Relaxed structures: Fm-3m Pt(111) on P63/mmc BN(0001)

7 cells of Pt(111) on 9 of BN(0001), with [3-1-2] along [11-20]; the film is strained by +2.0% and +2.0% in the plane and −2.4% along its normal. The learned potential PET-MAD placed the film on the substrate, for up to three pairs of terminations. DFT then relaxed up to 6 Å on each side of the interface, with the rest of the substrate held and the rest of the film rigid, and the same atoms of each slab alone.

The strained slab of Fm-3m Pt(111) alone (Pt42), relaxed in r2SCAN+rVV10:
42
Lattice="7.5069 0 0 -3.7534 6.5011 0 0 0 25.6" pbc="T T F"
Pt 4.057 0.222 7.298
Pt 6.738 1.151 7.298
Pt 1.912 2.08 7.298
Pt 4.593 3.009 7.298
Pt -0.232 3.937 7.298
Pt 2.449 4.866 7.298
Pt -2.377 5.795 7.298
Pt 2.452 0.533 9.533
Pt 5.133 1.462 9.533
Pt 0.307 2.39 9.533
Pt 2.988 3.319 9.533
Pt -1.838 4.248 9.533
Pt 0.843 5.177 9.533
Pt 3.524 6.105 9.533
Pt 0.841 0.842 11.716
Pt 3.522 1.771 11.716
Pt -1.304 2.7 11.716
Pt 1.377 3.629 11.716
Pt 4.058 4.558 11.716
Pt -0.768 5.486 11.716
Pt 1.913 6.415 11.716
Pt 4.059 0.222 13.897
Pt 6.74 1.151 13.897
Pt 1.914 2.079 13.897
Pt 4.595 3.008 13.897
Pt -0.231 3.937 13.897
Pt 2.45 4.866 13.897
Pt -2.376 5.794 13.897
Pt 2.449 0.533 16.09
Pt 5.13 1.462 16.09
Pt 0.305 2.39 16.09
Pt 2.986 3.319 16.09
Pt -1.84 4.248 16.09
Pt 0.841 5.176 16.09
Pt 3.522 6.105 16.09
Pt 0.838 0.844 18.322
Pt 3.519 1.773 18.322
Pt -1.307 2.701 18.322
Pt 1.374 3.63 18.322
Pt 4.055 4.559 18.322
Pt -0.771 5.488 18.322
Pt 1.91 6.416 18.322
